Relaxed structures: amorphous Al64Y19La17 oxide

A learned potential made each cell by melting and quenching, and DFT then relaxed it at 0 K.

A cell of the glass, with its volume free (Al25La7O60Y8), relaxed in r2SCAN+rVV10:
100
Lattice="10.8762 0 0 0 10.8762 0 0 0 10.8762" pbc="T T T"
O 4.088 3.581 0.023
Al 8.855 10.025 0.036
O 5.674 0.12 0.297
O 1.062 2.052 0.326
Y 8.049 2.545 0.583
O 1.373 4.64 0.55
O 1.292 7.377 0.609
O 7.583 8.887 0.594
Al 2.452 3.184 0.743
O 3.487 9.055 0.926
O 9.138 0.572 0.964
Al 0.262 8.791 1.028
O 3.453 1.348 1.103
Y 8.143 6.757 1.356
O 1.266 10.221 1.401
O 7.712 4.546 1.512
O 5.723 6.683 1.497
O 6.005 2.144 1.559
Al 1.069 5.941 1.682
Al 5.879 0.403 2.047
La 5.507 4.359 2.183
O 10.025 8.622 2.332
La 0.067 1.147 2.445
O 10.37 6.045 2.447
Al 2.795 9.904 2.383
O 2.803 3.168 2.546
O 8.887 2.427 2.872
O 2.291 5.782 2.916
O 4.43 10.652 2.89
Al 3.537 1.534 2.957
O 7.051 0.101 3.29
O 2.275 8.726 3.529
O 8.212 6.834 3.564
O 2.177 0.579 3.704
La 3.893 7.371 3.714
Al 9.877 7.537 3.702
Al 2.275 4.271 3.807
La 9.323 4.455 3.898
Al 8.2 1.23 3.993
O 4.769 2.066 4.072
O 0.749 3.598 4.332
O 6.482 4.858 4.298
O 9.739 0.478 4.431
Al 6.997 6.481 4.793
O 3.579 4.587 4.96
O 10.675 6.532 5.041
O 5.75 7.617 5.147
Y 5.623 0.084 5.153
O 9.347 8.568 5.227
O 7.296 1.766 5.387
Al 2.28 10.811 5.437
Y 5.478 3.353 5.647
Al 10.015 10.141 5.61
O 3.762 9.953 5.798
O 8.223 5.999 6.013
O 2.833 7.041 5.953
Al 1.144 6.698 6.15
O 0.83 10.021 6.053
O 9.485 3.437 6.226
O 2.351 1.416 6.497
Y 0.759 3.056 6.542
Al 9.446 7.254 6.469
Al 3.326 5.257 6.616
O 5.231 1.479 6.901
O 1.533 5.136 6.922
O 6.506 9.874 6.944
Al 8.411 4.54 7.019
O 9.315 10.401 7.232
La 4.617 8.277 7.275
O 6.854 3.89 7.426
O 0.122 7.413 7.424
O 3.771 3.611 7.472
O 4.706 5.955 7.462
Al 3.68 1.823 7.625
Al 7.926 9.483 7.805
La 7.532 1.624 7.901
O 8.399 7.814 7.952
O 9.207 5.282 8.339
Y 0.393 9.515 8.303
O 0.713 3.369 8.713
O 0.819 0.592 9.008
Y 5.226 4.46 9.027
Al 8.321 6.513 9.206
O 3.85 1.323 9.311
La 0.488 5.527 9.346
O 2.303 8.905 9.279
O 7.761 10.302 9.405
O 9.232 2.248 9.602
O 5.44 8.488 9.639
Al 0.099 2.048 9.672
O 6.346 2.553 9.831
O 6.715 6.098 9.846
O 3.783 6.495 10.26
Y 2.441 0.087 10.423
O 10.343 9.286 10.395
Al 6.398 9.659 10.411
O 9.467 6.605 10.507
Al 5.407 7.03 10.668
Al 2.829 7.911 10.659
Al 4.924 1.868 10.784

A cell of the glass, with its volume free (Al26La7O60Y7), relaxed in r2SCAN+rVV10:
100
Lattice="10.7896 0 0 0 10.7896 0 0 0 10.7896" pbc="T T T"
O 5.664 5.716 0.242
O 9.243 1.565 0.296
O 4.627 10.608 0.445
Y 1.663 4.685 0.48
O 1.356 6.906 0.725
O 9.667 7.809 0.677
Y 0.035 10.737 1.032
O 2.056 9.563 1.16
Al 4.547 3.048 1.496
O 6.917 8.173 1.571
O 6.27 3.213 1.694
O 3.656 4.52 1.725
Y 9.869 3.075 1.824
Al 4.751 5.883 1.791
Al 2.339 7.932 1.787
O 8.573 4.99 1.887
Al 8.612 8.403 1.953
O 8.928 10.155 2.021
Al 4.566 0.165 2.145
O 0.589 1.539 2.241
O 3.909 7.304 2.275
O 6.276 0.498 2.454
O 3.882 1.778 2.495
O 0.797 4.281 2.486
Al 7.095 4.478 2.604
O 5.925 5.722 3.145
Al 7.885 0.222 3.15
O 1.49 8.132 3.319
O 3.91 9.889 3.373
La 0.007 6.191 3.517
O 8.47 1.81 3.63
O 8.997 7.799 3.58
Y 2.012 2.046 3.767
La 5.618 8.216 3.758
Al 2.363 9.426 4.178
O 7.261 3.976 4.286
O 7.356 9.782 4.294
O 1.311 10.762 4.577
La 5.645 1.804 4.786
Al 8.684 2.99 4.977
Al 8.664 8.811 5.007
O 9.758 4.438 5.091
Al 6.025 5.111 5.096
O 1.894 3.72 5.163
O 3.529 1.297 5.382
O 4.908 3.805 5.437
O 4.937 6.503 5.485
O 10.394 2.018 5.571
O 2.913 8.493 5.577
O 0.373 6.689 5.753
O 9.569 10.056 5.775
Al 0.162 0.31 5.896
Al 0.337 3.601 5.859
O 8.276 7.73 6.367
O 7.757 2.805 6.503
Al 1.504 7.756 6.487
O 5.795 8.639 6.461
O 7.071 5.458 6.612
Al 4.199 7.69 6.601
O 6.318 0.571 6.705
Al 3.053 0.851 6.993
La 3.281 4.394 6.962
Y 9.593 5.86 7.137
O 1.274 0.617 7.333
Al 6.696 7.134 7.286
O 0.638 9.016 7.27
O 2.732 6.845 7.4
O 0.403 4.201 7.476
Al 7.586 1.393 7.552
Al 5.583 10.035 7.565
O 3.85 10.194 7.645
Al 7.06 3.993 7.849
O 3.371 2.257 8.007
O 9.059 0.724 8.135
La 9.089 9.211 8.165
O 5.427 4.421 8.343
O 4.981 7.288 8.266
Al 1.373 9.989 8.582
O 8.559 4.532 8.659
O 7.01 2.377 8.896
O 7.58 7.232 8.876
O 10.333 6.906 9.048
La 10.268 2.677 9.053
Al 3.316 7.154 9.147
O 6.586 9.957 9.065
O 2.016 8.452 9.393
O 2.416 0.246 9.724
Al 2.988 1.947 9.678
O 3.212 5.419 9.655
O 10.762 9.709 9.803
Al 4.78 4.615 9.914
O 1.57 2.756 10.216
Al 0.393 7.892 10.278
Y 6.103 8.068 10.313
O 4.366 2.854 10.523
Y 8.823 5.838 10.467
O 4.015 8.094 10.546
Al 3.201 9.688 10.592
La 6.936 1.096 10.74
O 10.319 4.318 10.769

A cell of the glass, with its volume free (Al26La6O60Y8), relaxed in r2SCAN+rVV10:
100
Lattice="10.9437 0 0 0 10.9437 0 0 0 10.9437" pbc="T T T"
Al 5.855 10.596 0.011
O 10.891 6.019 0.109
O 4.71 7.365 0.111
O 1.952 8.883 0.054
Al 2.629 10.556 0.128
O 2.612 5.09 0.323
O 8.15 3.189 0.586
O 6.912 5.665 0.608
O 8.308 7.971 0.71
O 4.128 10.694 0.893
O 5.288 3.675 0.997
Al 0.321 9.57 1.003
Al 4.814 1.987 1.106
Al 9.815 3.132 1.165
Y 2.791 7.13 1.184
O 1.394 0.032 1.361
O 3.058 2.179 1.375
Al 6.915 4.138 1.423
O 6.088 9.622 1.557
O 9.606 9.897 1.701
Y 6.459 7.443 1.769
Al 10.757 6.194 1.911
O 0.307 8.09 2
O 9.699 1.695 2.192
O 10.022 4.524 2.185
Y 7.817 0.164 2.334
O 5.868 1.356 2.418
Al 2.217 1.108 2.463
Al 4.575 10.046 2.584
La 2.866 4.206 2.705
O 4.272 6.025 2.669
O 1.4 6.054 2.807
O 3.612 8.546 2.88
Al 9.459 8.471 2.879
O 9.333 6.657 3.001
O 7.227 4.341 3.166
O 3.454 0.349 3.436
O 7.916 9.153 3.453
O 1.266 1.959 3.678
Al 8.961 4.917 3.692
Al 10.419 1.994 3.756
O 4.465 2.936 3.889
Al 4.257 7.209 3.967
Al 5.014 1.186 4.123
O 5.706 10.416 4.051
O 5.954 7.528 4.161
Al 5.986 3.737 4.323
Y 1.278 7.909 4.285
O 10.317 8.946 4.345
O 9.687 3.411 4.432
Al 6.651 9.072 4.635
O 9.899 0.83 4.984
O 6.577 2.335 5.27
O 3.172 7.258 5.31
O 5.363 4.913 5.438
O 8.538 5.502 5.373
Al 10.465 10.187 5.535
O 1.293 10.113 5.634
Y 2.238 1.038 5.676
O 4.384 0.967 5.851
O 0.489 6.652 5.869
O 2.447 4.293 6.199
O 6.841 8.866 6.341
Al 9.973 5.845 6.366
La 8.871 2.559 6.474
Al 4.149 4.379 6.633
La 6.666 6.483 6.657
Al 5.576 1.844 6.755
O 10.413 4.276 7.025
O 9.621 9.849 7.038
O 1.095 2.041 7.299
Al 1.142 3.806 7.293
Y 2.304 6.667 7.265
O 4.773 3.097 7.628
O 9.228 6.864 7.599
O 6.863 1.137 7.673
O 4.285 5.757 7.702
Al 9.993 8.43 8.009
Y 7.41 10.008 8.028
O 0.756 8.192 8.298
O 9.239 1.747 8.664
O 1.501 4.78 8.735
O 3.385 8.14 8.69
O 7.177 4.337 8.928
O 6.299 7.057 8.9
Al 1.965 9.036 9.183
O 8.745 8.721 9.252
La 0.28 1.258 9.425
O 2.279 10.789 9.378
Al 4.985 8.098 9.461
O 5.679 9.691 9.467
Y 7.364 2.268 9.635
La 5.012 5.015 9.835
La 8.507 6.263 9.946
Al 1.064 4.76 10.447
O 10.578 10.057 10.377
O 5.551 1.387 10.568
O 0.179 3.218 10.893
Al 8.894 9.499 10.881
O 7.718 10.879 10.889

A cell of the glass, with its volume free (Al25La7O60Y8), relaxed in r2SCAN+rVV10:
100
Lattice="10.9932 0 0 0 10.9932 0 0 0 10.9932" pbc="T T T"
O 2.123 5.381 0.125
Y 6.533 4.128 0.246
O 6.912 6.355 0.195
O 2.771 0.053 0.268
Al 1.027 0.389 0.254
O 8.992 8.267 0.278
O 5.074 9.432 0.527
O 0.144 9.908 0.535
Al 6.105 10.927 0.511
Al 8.611 6.571 0.585
O 7.791 10.524 0.592
La 0.165 4.333 0.713
O 7.998 2.572 0.803
O 4.344 3.559 0.752
Al 2.318 6.94 1.175
O 0.501 6.945 1.34
O 4.004 6.246 1.538
O 1.077 1.568 1.616
Y 3.281 1.825 1.564
O 5.613 0.857 1.907
Al 4.447 4.649 2.148
O 9.176 5.9 2.116
Y 9.579 9.768 2.171
O 6.149 4.633 2.45
La 5.066 8.01 2.487
O 2.689 8.307 2.488
O 9.862 0.888 2.782
Y 7.862 1.632 2.871
Al 10.578 6.639 3.004
Al 0.267 1.826 3.163
O 0.161 3.602 3.253
O 3.298 3.964 3.254
O 7.863 10.341 3.437
O 1.326 6.192 3.524
Al 5.194 0.473 3.575
O 3.586 1.059 3.635
O 6.968 7.661 3.588
O 10.267 8.273 3.609
Al 2.107 7.751 4.026
Al 2.59 5.182 4.236
La 7.535 5.436 4.181
O 8.295 3.17 4.317
O 5.407 9.815 4.295
O 3.537 6.692 4.545
Al 7.225 9.139 4.475
O 6.285 1.309 4.613
O 0.959 1.432 4.723
O 10.074 5.808 4.676
Al 0.005 4.311 4.876
O 1.509 8.379 5.517
O 1.73 4.509 5.638
O 5.536 5.383 5.605
Y 3.012 1.768 5.693
Al 8.585 3.167 6.02
Al 4.805 9.948 5.95
O 10.34 3.132 6.112
Al 4.494 6.667 6.105
La 10.278 7.903 6.121
O 7.745 8.624 6.068
Al 6.256 1.408 6.346
Al 0.175 1.536 6.278
O 3.279 10.662 6.281
O 4.684 8.348 6.457
O 8.172 4.762 6.609
O 4.856 2.378 6.72
O 10.375 0.157 6.899
O 5.933 10.788 7.039
O 7.681 2.095 7.066
Al 1.865 5.283 7.342
O 3.201 6.457 7.341
O 1.494 1.915 7.369
Y 2.564 8.812 7.364
O 0.327 6.085 7.508
La 5.985 4.27 7.62
Al 7.413 7.942 7.672
O 6.191 6.704 7.925
O 9.001 7.418 8.159
Y 9.47 5.193 8.432
O 0.702 9.141 8.486
Al 10.772 10.643 8.506
O 2.261 4.131 8.586
Al 5.653 10.372 8.736
Al 1.221 2.592 9.019
O 4.092 9.562 9.026
O 6.855 9.038 9.085
O 7.672 3.92 9.339
O 9.218 10.412 9.25
O 10.591 3.38 9.408
O 0.457 0.901 9.624
La 8.646 1.832 9.715
O 4.768 4.823 9.654
La 5.061 7.079 9.822
O 6.006 0.635 9.889
Al 3.16 4.186 10.237
Al 8.206 9.459 10.236
Y 0.116 7.976 10.372
O 9.835 5.904 10.476
O 2.172 2.714 10.571
O 2.601 8.05 10.725
Al 3.466 9.59 10.709

A cell of the glass, with its volume free (Al25La7O60Y8), relaxed in r2SCAN+rVV10:
100
Lattice="10.718 0 0 0 10.718 0 0 0 10.718" pbc="T T T"
O 0.698 5.843 0.129
La 0.221 8.171 0.128
O 6.962 6.399 0.262
O 3.641 0.55 0.386
La 2.078 3.525 0.527
Al 1.911 0.127 0.614
Al 9.658 1.798 0.587
Al 6.673 8.247 0.582
O 10.21 3.528 0.651
Al 3.601 6.683 0.663
O 8.763 0.205 0.912
O 4.858 7.882 0.896
O 4.154 2.849 1.339
La 6.512 1.557 1.407
O 1.555 9.454 1.575
O 6.626 3.846 1.672
Al 7.279 5.46 1.704
O 9.631 8.408 2.075
O 1.887 1.304 2.201
Al 3.642 1.38 2.218
O 9.009 5.45 2.211
O 3.156 6.248 2.297
O 7.004 8.721 2.27
Al 8.423 9.782 2.338
O 9.274 2.26 2.426
Al 10.016 3.939 2.522
O 1.103 4.166 2.557
O 4.548 0.073 3.009
Y 4.727 4.359 2.964
Al 9.555 6.966 3.02
O 6.282 6.04 3.111
O 7.344 0.459 3.213
Al 1.784 5.658 3.268
La 4.684 8.339 3.388
O 4.018 2.383 3.74
O 0.441 6.692 3.707
La 0.985 10.057 3.734
Al 8.824 1.232 3.877
O 9.326 10.145 3.941
O 2.837 4.689 4.291
O 10.189 4.14 4.437
O 8.501 7.028 4.42
Y 1.793 2.73 4.465
O 2.656 8.714 4.509
Al 4.472 0.915 4.682
O 10.497 1.578 4.777
Al 6.914 6.022 4.799
O 2.666 0.766 5.111
O 7.994 2.311 5.119
O 5.438 4.465 5.149
O 3.775 6.649 5.504
La 7.636 9.21 5.476
Al 9.592 2.904 5.553
O 6.155 7.387 5.668
O 5.029 10.161 5.669
O 7.824 4.898 5.796
Y 9.9 5.88 5.818
Al 3.754 4.855 5.871
Al 2.285 7.643 5.87
O 5.463 1.904 5.985
Al 6.683 3.36 5.966
O 1.247 6.322 6.396
O 0.928 9.013 6.422
O 2.545 3.604 6.509
Y 2.677 10.321 6.89
Al 5.683 0.48 6.986
Al 4.859 7.112 6.964
O 8.897 7.898 6.967
O 9.767 3.402 7.17
O 3.353 8.175 7.415
O 7.251 10.602 7.362
O 4.394 5.368 7.563
Al 10.394 8.6 7.595
O 1.34 1.292 7.733
O 6.898 3.437 7.783
Al 1.957 2.899 7.974
O 4.437 0.225 8.266
Al 8.541 3.291 8.432
O 5.786 7.581 8.452
La 2.084 6.114 8.6
O 10.044 10.03 8.606
O 10.706 7.275 8.685
Y 7.882 6.893 8.851
Al 0.608 0.406 9.027
O 0.983 3.945 9.047
O 3.371 2.731 9.097
O 8.844 4.875 9.241
Y 5.278 4.114 9.275
Y 7.946 10.541 9.441
Y 4.26 8.987 9.601
O 1.937 10.082 9.554
Al 4.305 1.336 9.655
O 8.799 1.996 9.664
O 5.866 2.026 9.889
Al 10.365 4.695 10.071
O 8.276 8.451 10.21
O 2.656 7.616 10.257
O 3.782 5.181 10.505
O 6.128 9.843 10.486
O 0.539 1.159 10.649
